Relaxed structures: P6/mmm HfB2(10-11) on P4/nmm BaHI(001)

5 cells of HfB2(10-11) on 3 of BaHI(001), with [2-1-1-3] along [100]; the film is strained by +1.5% and −4.8% in the plane and +0.5% along its normal. The learned potential PET-MAD placed the film on the substrate, for up to three pairs of terminations. DFT then relaxed up to 6 Å on each side of the interface, with the rest of the substrate held and the rest of the film rigid, and the same atoms of each slab alone.

The interface (60 B, 18 Ba, 18 H, 30 Hf and 18 I atoms), relaxed in r2SCAN+rVV10:
144
Lattice="4.7147 0 0 0 14.144 0 0 0 48" pbc="T T F"
I 2.357 0 6.715
I 2.357 4.715 6.715
I 2.357 9.429 6.715
Ba 0 2.358 8.126
Ba 0 7.073 8.126
Ba 0 11.787 8.126
H 0 -0.001 9.425
H 2.351 2.355 9.426
H 0 4.714 9.425
H 2.351 7.069 9.426
H 0 9.429 9.425
H 2.351 11.784 9.426
Ba 2.353 0.002 10.75
Ba 2.353 4.716 10.75
Ba 2.353 9.431 10.75
I 0 2.357 12.019
I 0 7.072 12.019
I 0 11.787 12.019
I 2.357 0 14.461
I 2.357 4.715 14.461
I 2.357 9.429 14.461
Ba 0 2.357 15.758
Ba 0 7.072 15.758
Ba 0 11.787 15.758
H 0 0 17.09
H 2.357 2.357 17.09
H 0 4.715 17.09
H 2.357 7.072 17.09
H 0 9.429 17.09
H 2.357 11.787 17.09
Ba 2.357 0 18.422
Ba 2.357 4.715 18.422
Ba 2.357 9.429 18.422
I 0 2.357 19.719
I 0 7.072 19.719
I 0 11.787 19.719
I 2.357 0 22.161
I 2.357 4.715 22.161
I 2.357 9.429 22.161
Ba 4.682 2.379 23.427
Ba 0.035 7.038 23.415
Ba 4.686 11.816 23.415
H 4.655 0.083 24.739
H 2.439 7.025 24.743
H 0.02 9.398 24.662
H 2.302 11.818 24.672
H 2.284 2.401 24.8
H 0.009 4.681 24.828
Ba 2.388 9.451 25.914
Ba 2.267 0.022 26.053
Ba 2.374 4.715 26.189
I 4.616 11.795 27.084
I 0.169 7.138 27.22
I 4.556 2.327 27.42
B 1.209 0.636 30.13
B 3.046 6.292 30.137
B 3.984 9.154 30.142
B 2.108 3.478 30.153
B 0.253 11.963 30.169
Hf 3.418 1.484 30.325
Hf 0.548 7.137 30.318
Hf 4.34 4.295 30.391
Hf 1.516 9.969 30.435
Hf 2.483 12.788 30.412
B 2.921 7.922 30.635
B 1.072 2.254 30.705
B 1.976 5.091 30.665
B 3.878 10.754 30.678
B 0.123 13.576 30.663
B 4.663 2.626 32.158
B 0.88 5.466 32.154
B 1.819 8.283 32.153
B 2.774 11.119 32.178
B 3.727 13.952 32.157
Hf 1.332 0.597 32.557
Hf 2.265 3.431 32.562
Hf 3.199 6.258 32.558
Hf 4.144 9.086 32.56
Hf 0.382 11.919 32.584
B 3.655 1.397 32.866
B 4.588 4.226 32.861
B 0.813 7.053 32.865
B 1.759 9.879 32.877
B 2.711 12.714 32.875
B 2.592 1.75 34.335
B 3.534 4.579 34.337
B 4.475 7.406 34.336
B 0.704 10.234 34.342
B 1.651 13.069 34.341
Hf 0.195 2.548 34.681
Hf 1.136 5.38 34.683
Hf 2.078 8.205 34.679
Hf 3.022 11.037 34.688
Hf 3.97 13.866 34.685
B 1.588 0.512 35.047
B 2.531 3.341 35.047
B 3.474 6.17 35.047
B 4.417 8.999 35.047
B 0.645 11.828 35.047
B 0.512 0.871 36.486
B 1.455 3.7 36.486
B 2.398 6.529 36.486
B 3.341 9.357 36.486
B 4.284 12.186 36.486
Hf 2.857 1.664 36.834
Hf 3.8 4.492 36.834
Hf 0.028 7.321 36.834
Hf 0.971 10.15 36.834
Hf 1.914 12.979 36.834
B 0.467 2.458 37.187
B 1.41 5.287 37.187
B 2.353 8.115 37.187
B 3.296 10.944 37.187
B 4.239 13.773 37.187
B 4.12 2.811 38.644
B 0.349 5.64 38.644
B 1.292 8.468 38.644
B 2.235 11.297 38.644
B 3.178 14.126 38.644
Hf 0.787 0.781 38.954
Hf 1.73 3.61 38.954
Hf 2.673 6.438 38.954
Hf 3.616 9.267 38.954
Hf 4.559 12.096 38.954
B 3.103 1.579 39.326
B 4.046 4.408 39.326
B 0.274 7.237 39.326
B 1.217 10.065 39.326
B 2.16 12.894 39.326
B 2.001 1.946 40.865
B 2.944 4.775 40.865
B 3.887 7.604 40.865
B 0.115 10.432 40.865
B 1.058 13.261 40.865
Hf 4.338 2.74 41.096
Hf 0.567 5.569 41.096
Hf 1.509 8.398 41.096
Hf 2.452 11.226 41.096
Hf 3.395 14.055 41.096
B 0.93 0.73 41.359
B 1.873 3.558 41.359
B 2.816 6.387 41.359
B 3.759 9.216 41.359
B 4.702 12.045 41.359

The strained slab of P6/mmm HfB2(10-11) alone (60 B and 30 Hf atoms), relaxed in r2SCAN+rVV10:
90
Lattice="4.7147 0 0 0 14.144 0 0 0 25.6" pbc="T T F"
B 1.192 0.648 7.166
B 2.135 3.476 7.166
B 3.078 6.305 7.166
B 4.021 9.134 7.166
B 0.249 11.963 7.166
Hf 3.413 1.479 7.431
Hf 4.356 4.308 7.431
Hf 0.584 7.137 7.431
Hf 1.527 9.965 7.431
Hf 2.47 12.794 7.431
B 1.058 2.265 7.685
B 2.002 5.094 7.685
B 2.944 7.923 7.685
B 3.887 10.752 7.685
B 0.116 13.58 7.685
B 4.664 2.635 9.198
B 0.892 5.464 9.198
B 1.835 8.293 9.198
B 2.778 11.122 9.198
B 3.721 13.951 9.198
Hf 1.325 0.605 9.596
Hf 2.268 3.433 9.596
Hf 3.211 6.262 9.596
Hf 4.154 9.091 9.596
Hf 0.382 11.92 9.596
B 3.652 1.401 9.904
B 4.595 4.229 9.904
B 0.823 7.058 9.904
B 1.766 9.887 9.904
B 2.709 12.716 9.904
B 2.594 1.754 11.374
B 3.537 4.583 11.374
B 4.48 7.412 11.374
B 0.708 10.241 11.374
B 1.651 13.069 11.374
Hf 0.198 2.554 11.718
Hf 1.141 5.383 11.718
Hf 2.084 8.212 11.718
Hf 3.027 11.04 11.718
Hf 3.97 13.869 11.718
B 1.591 0.517 12.083
B 2.534 3.346 12.083
B 3.477 6.174 12.083
B 4.42 9.003 12.083
B 0.648 11.832 12.083
B 0.515 0.875 13.522
B 1.458 3.704 13.522
B 2.401 6.533 13.522
B 3.344 9.362 13.522
B 4.287 12.191 13.522
Hf 2.86 1.668 13.869
Hf 3.803 4.497 13.869
Hf 0.031 7.325 13.869
Hf 0.974 10.154 13.869
Hf 1.917 12.983 13.869
B 0.47 2.462 14.223
B 1.413 5.291 14.223
B 2.356 8.12 14.223
B 3.299 10.948 14.223
B 4.242 13.777 14.223
B 4.123 2.815 15.68
B 0.352 5.644 15.68
B 1.294 8.473 15.68
B 2.237 11.302 15.68
B 3.18 14.13 15.68
Hf 0.79 0.785 15.989
Hf 1.733 3.614 15.989
Hf 2.676 6.443 15.989
Hf 3.619 9.271 15.989
Hf 4.562 12.1 15.989
B 3.106 1.583 16.362
B 4.049 4.412 16.362
B 0.277 7.241 16.362
B 1.22 10.07 16.362
B 2.163 12.899 16.362
B 2.004 1.95 17.901
B 2.947 4.779 17.901
B 3.889 7.608 17.901
B 0.118 10.437 17.901
B 1.061 13.266 17.901
Hf 4.341 2.744 18.132
Hf 0.569 5.573 18.132
Hf 1.512 8.402 18.132
Hf 2.455 11.231 18.132
Hf 3.398 14.06 18.132
B 0.933 0.734 18.394
B 1.876 3.563 18.394
B 2.819 6.391 18.394
B 3.762 9.22 18.394
B 4.705 12.049 18.394
